Relaxed structures: Pnma Cr3C2(001) on I4/mmm Gd2BiO2(001)

2 cells of Cr3C2(001) on 2 of Gd2BiO2(001), with [010] along [1-10]; the film is strained by +1.1% and −1.6% in the plane and +0.4% along its normal. The learned potential PET-MAD placed the film on the substrate, for up to three pairs of terminations. DFT then relaxed up to 6 Å on each side of the interface, with the rest of the substrate held and the rest of the film rigid, and the same atoms of each slab alone.

The interface (4 Bi, 16 C, 24 Cr, 8 Gd and 8 O atoms), relaxed in r2SCAN+rVV10:
60
Lattice="3.8821 3.8821 0 -3.8821 3.8821 0 0 0 38.4" pbc="T T F"
Bi -0.009 3.882 7.577
Bi 3.873 3.882 7.577
Gd 1.93 1.942 10.041
Gd 1.93 5.824 10.041
O -0.009 1.942 11.145
O -1.95 3.883 11.145
O 1.932 3.883 11.145
O -0.009 5.825 11.145
Gd -0.011 3.885 12.223
Gd 3.871 3.885 12.223
Bi -1.941 1.941 14.424
Bi 1.941 1.941 14.424
Gd -0.005 0.011 16.609
Gd -0.012 3.9 16.609
O -0.026 1.955 17.759
O -1.949 3.884 17.76
O 1.933 3.914 17.76
O 0.005 5.838 17.761
Gd 1.923 1.965 18.806
Gd -1.942 1.95 18.887
C -0.151 0.167 21.13
C 1.807 2.092 21.304
Cr -2.101 4.031 21.414
Cr -0.134 6 21.414
Cr -0.088 2.04 21.771
Cr 1.859 3.986 21.771
C -2.093 2.109 21.95
C -0.16 4.059 22.048
Cr -3.819 3.835 23.357
Cr -1.872 5.77 23.364
Cr -1.373 3.326 23.551
Cr 0.572 5.271 23.551
C 0.064 1.887 23.793
C 2.011 3.834 23.793
C -2.741 2.757 24.918
C -0.797 4.695 24.915
Cr -1.302 1.318 25.157
Cr 0.642 3.257 25.157
Cr -2.737 4.691 25.49
Cr -0.793 6.635 25.49
C -0.486 2.444 26.674
C 1.455 4.385 26.674
Cr -2.562 2.578 26.946
Cr -0.621 4.52 26.946
Cr -0.612 0.628 27.474
Cr 1.329 2.569 27.474
C -2.427 4.384 27.743
C -0.486 6.325 27.743
Cr -0.825 2.784 28.93
Cr 1.116 4.725 28.93
Cr -3.287 3.303 29.317
Cr -1.346 5.244 29.317
C -0.812 0.826 29.52
C 1.129 2.768 29.52
C -1.859 3.814 30.565
C 0.082 5.755 30.565
Cr 0.543 1.414 30.813
Cr 2.484 3.355 30.813
Cr -1.88 1.888 30.978
Cr 0.061 3.829 30.978

The strained slab of Pnma Cr3C2(001) alone (16 C and 24 Cr atoms), relaxed in r2SCAN+rVV10:
40
Lattice="3.8821 3.8821 0 -3.8821 3.8821 0 0 0 23.04" pbc="T T F"
C -0.129 0.149 6.688
C 1.812 2.09 6.688
Cr -2.088 4.049 6.834
Cr -0.147 5.99 6.834
Cr -0.058 2.02 7.187
Cr 1.883 3.961 7.187
C -2.083 2.103 7.395
C -0.142 4.044 7.395
Cr -3.8 3.82 8.764
Cr -1.859 5.761 8.764
Cr -1.357 3.318 8.952
Cr 0.584 5.259 8.952
C 0.072 1.889 9.201
C 2.013 3.83 9.201
C -2.721 2.741 10.326
C -0.78 4.682 10.326
Cr -1.285 1.305 10.554
Cr 0.656 3.246 10.554
Cr -2.715 4.676 10.908
Cr -0.774 6.617 10.908
C -0.459 2.42 12.08
C 1.482 4.361 12.08
Cr -2.535 2.555 12.352
Cr -0.594 4.496 12.352
Cr -0.585 0.605 12.881
Cr 1.356 2.546 12.881
C -2.4 4.36 13.149
C -0.459 6.301 13.149
Cr -0.798 2.76 14.337
Cr 1.143 4.701 14.337
Cr -3.259 3.28 14.723
Cr -1.318 5.221 14.723
C -0.785 0.803 14.926
C 1.156 2.744 14.926
C -1.831 3.79 15.971
C 0.11 5.731 15.971
Cr 0.57 1.391 16.22
Cr 2.511 3.332 16.22
Cr -1.853 1.865 16.385
Cr 0.088 3.806 16.385

The interface (4 Bi, 16 C, 24 Cr, 8 Gd and 8 O atoms), relaxed in r2SCAN+rVV10:
60
Lattice="3.8821 3.8821 0 -3.8821 3.8821 0 0 0 35.84" pbc="T T F"
Gd -1.943 1.944 6.7
Gd 1.939 1.944 6.7
O -0.002 1.944 7.652
O -1.942 3.884 7.654
O 1.94 3.884 7.654
O -0.002 5.827 7.652
Gd -0.004 3.884 8.875
Gd 3.878 3.884 8.875
Bi -1.941 1.941 10.925
Bi 1.941 1.941 10.925
Gd 0.02 3.861 13.063
Gd 0.009 7.754 13.063
O 0.017 1.925 14.224
O -1.926 3.868 14.203
O 1.955 3.864 14.224
O 0.013 5.807 14.203
Gd -1.914 5.794 15.333
Gd 1.948 5.815 15.324
Bi 0.015 7.743 17.366
Bi 0.027 3.848 17.478
Cr -2.051 3.996 19.431
Cr -0.133 5.919 19.43
Cr 1.243 2.62 19.683
Cr 3.132 4.614 19.758
C -0.255 4.12 20.148
C 1.696 6.05 20.051
C 0.7 1.228 20.961
C 2.634 3.164 20.961
Cr -0.718 2.639 21.304
Cr 1.225 4.582 21.305
Cr -1.28 5.144 21.619
Cr 0.663 7.083 21.593
C 0.392 3.472 22.842
C 2.326 5.42 22.836
Cr 0.517 1.413 23.068
Cr 2.451 3.347 23.068
Cr -1.442 3.366 23.607
Cr 0.498 5.306 23.608
C -1.559 5.423 23.879
C 0.372 7.374 23.874
Cr 0.69 3.174 25.029
Cr 2.631 5.115 25.029
Cr -2.677 4.6 25.412
Cr -0.736 6.541 25.412
C -1.24 3.162 25.624
C 0.701 5.103 25.624
C 1.791 2.071 26.774
C 3.732 4.012 26.774
Cr -0.668 4.529 27.003
Cr 1.273 6.47 27.003
Cr -0.171 2.094 27.2
Cr 1.77 4.035 27.2
C -1.872 3.793 28.592
C 0.069 5.734 28.592
Cr 1.921 1.94 28.763
Cr 3.862 3.881 28.763
Cr 0.065 3.795 29.125
Cr 2.006 5.736 29.125
C 0.061 1.859 29.298
C 2.002 3.8 29.298

The strained slab of Pnma Cr3C2(001) alone (16 C and 24 Cr atoms), relaxed in r2SCAN+rVV10:
40
Lattice="3.8821 3.8821 0 -3.8821 3.8821 0 0 0 23.04" pbc="T T F"
Cr -2.097 4.014 6.666
Cr -0.156 5.955 6.666
Cr 1.29 2.567 6.84
Cr 3.231 4.508 6.84
C -0.169 4.027 7.05
C 1.772 5.968 7.051
C 0.719 1.198 8.11
C 2.66 3.139 8.11
Cr -0.686 2.603 8.361
Cr 1.255 4.543 8.361
Cr -1.215 5.072 8.684
Cr 0.726 7.013 8.684
C 0.406 3.452 9.891
C 2.347 5.393 9.891
Cr 0.543 1.373 10.159
Cr 2.484 3.314 10.159
Cr -1.409 3.326 10.696
Cr 0.532 5.267 10.696
C -1.534 5.391 10.969
C 0.407 7.332 10.969
Cr 0.717 3.141 12.118
Cr 2.658 5.082 12.118
Cr -2.65 4.566 12.501
Cr -0.709 6.507 12.501
C -1.213 3.129 12.714
C 0.728 5.07 12.714
C 1.818 2.037 13.863
C 3.76 3.978 13.863
Cr -0.641 4.495 14.093
Cr 1.3 6.436 14.093
Cr -0.144 2.061 14.289
Cr 1.797 4.002 14.289
C -1.845 3.76 15.681
C 0.096 5.701 15.681
Cr -1.933 5.789 15.852
Cr 0.008 7.73 15.852
Cr 0.093 3.762 16.214
Cr 2.034 5.703 16.214
C 0.088 1.825 16.387
C 2.029 3.766 16.387

The interface (4 Bi, 16 C, 24 Cr, 8 Gd and 8 O atoms), relaxed in r2SCAN+rVV10:
60
Lattice="3.8821 3.8821 0 -3.8821 3.8821 0 0 0 38.4" pbc="T T F"
Bi -0.009 3.882 7.412
Bi 3.873 3.882 7.412
Gd 1.93 1.942 9.875
Gd 1.93 5.824 9.875
O -0.009 1.942 10.979
O -1.95 3.883 10.979
O 1.932 3.883 10.979
O -0.009 5.825 10.979
Gd -0.011 3.885 12.058
Gd 3.871 3.885 12.058
Bi -1.941 1.941 14.258
Bi 1.941 1.941 14.258
Gd -3.859 3.899 16.507
Gd 0.024 3.903 16.492
O -1.91 3.886 17.648
O 0.004 1.964 17.651
O 1.957 3.918 17.65
O 0.045 5.839 17.653
Gd 1.963 1.964 18.708
Gd -1.912 1.963 18.79
Cr -1.937 4.298 21.472
Cr -0.005 6.249 21.461
Cr -0.479 0.92 21.604
Cr 1.417 2.925 21.626
C -1.915 2.344 21.72
C -0.066 4.385 21.94
C 0.859 1.529 22.918
C 2.799 3.472 22.928
Cr -0.556 2.912 23.157
Cr 1.405 4.882 23.163
Cr -3.019 3.461 23.522
Cr -1.093 5.417 23.537
C -1.417 1.861 24.686
C 0.536 3.789 24.694
Cr 0.661 1.724 24.972
Cr 2.601 3.665 24.972
Cr -1.285 3.676 25.494
Cr 0.65 5.611 25.495
C -3.351 3.795 25.777
C -1.408 5.733 25.776
Cr -1.09 1.536 26.925
Cr 0.851 3.477 26.925
Cr -2.516 4.902 27.308
Cr -0.575 6.843 27.308
C -1.079 3.464 27.52
C 0.862 5.406 27.52
C 0.011 0.432 28.67
C 1.952 2.373 28.67
Cr -2.448 2.89 28.9
Cr -0.507 4.831 28.9
Cr -0.01 2.396 29.096
Cr 1.931 4.338 29.096
C -1.711 4.095 30.488
C 0.23 6.037 30.488
Cr 0.141 0.302 30.659
Cr 2.082 2.243 30.659
Cr -1.715 2.156 31.021
Cr 0.226 4.098 31.021
C 0.221 2.161 31.194
C 2.163 4.102 31.194
